Relaxed surfaces of LaAs2Ba2Cl (Pmmn)

Miller indices refer to the conventional cell with roughly a = 4.6 Å, b = 6.4 Å, c = 14.0 Å. A slab's termination, or an adsorbate's site, needn't be the most stable one. Unless it was free, the lattice is the bulk crystal's, which may come from another functional.

A (001) slab (4 As, 4 Ba, 2 Cl and 2 La atoms), relaxed in r2SCAN:
12
Lattice="4.5783 0 0 0 6.4352 0 0 0 27.5793" pbc="T T F"
Cl 1.145 4.826 8.074
Ba 1.145 1.609 8.325
As 3.434 1.609 10.376
Ba 3.434 4.826 10.541
La 1.145 1.609 12.716
As 1.145 4.826 12.857
As 3.434 1.609 14.722
La 3.434 4.826 14.863
Ba 1.145 1.609 17.039
As 1.145 4.826 17.203
Ba 3.434 4.826 19.254
Cl 3.434 1.609 19.506

A (010) slab (8 As, 8 Ba, 4 Cl and 4 La atoms), relaxed in r2SCAN:
24
Lattice="4.5783 0 0 0 13.9023 0 0 0 25.4528" pbc="T T F"
Ba 3.434 8.439 7.765
Ba 3.434 3.125 7.859
Cl 1.145 5.88 7.869
As 1.145 10.563 7.929
As 1.145 0.918 8.041
La 3.434 12.757 8.173
As 3.434 3.424 11.034
Ba 1.145 5.581 11.023
La 1.145 1.134 11.126
Cl 3.434 8.021 11.098
Ba 1.145 10.64 11.167
As 3.434 12.932 11.178
As 1.145 0.97 14.275
Ba 3.434 3.263 14.286
La 3.434 12.768 14.326
Cl 1.145 5.881 14.355
Ba 3.434 8.321 14.429
As 1.145 10.478 14.419
La 1.145 1.146 17.28
As 3.434 12.984 17.412
As 3.434 3.339 17.524
Cl 3.434 8.022 17.584
Ba 1.145 10.777 17.594
Ba 1.145 5.463 17.687
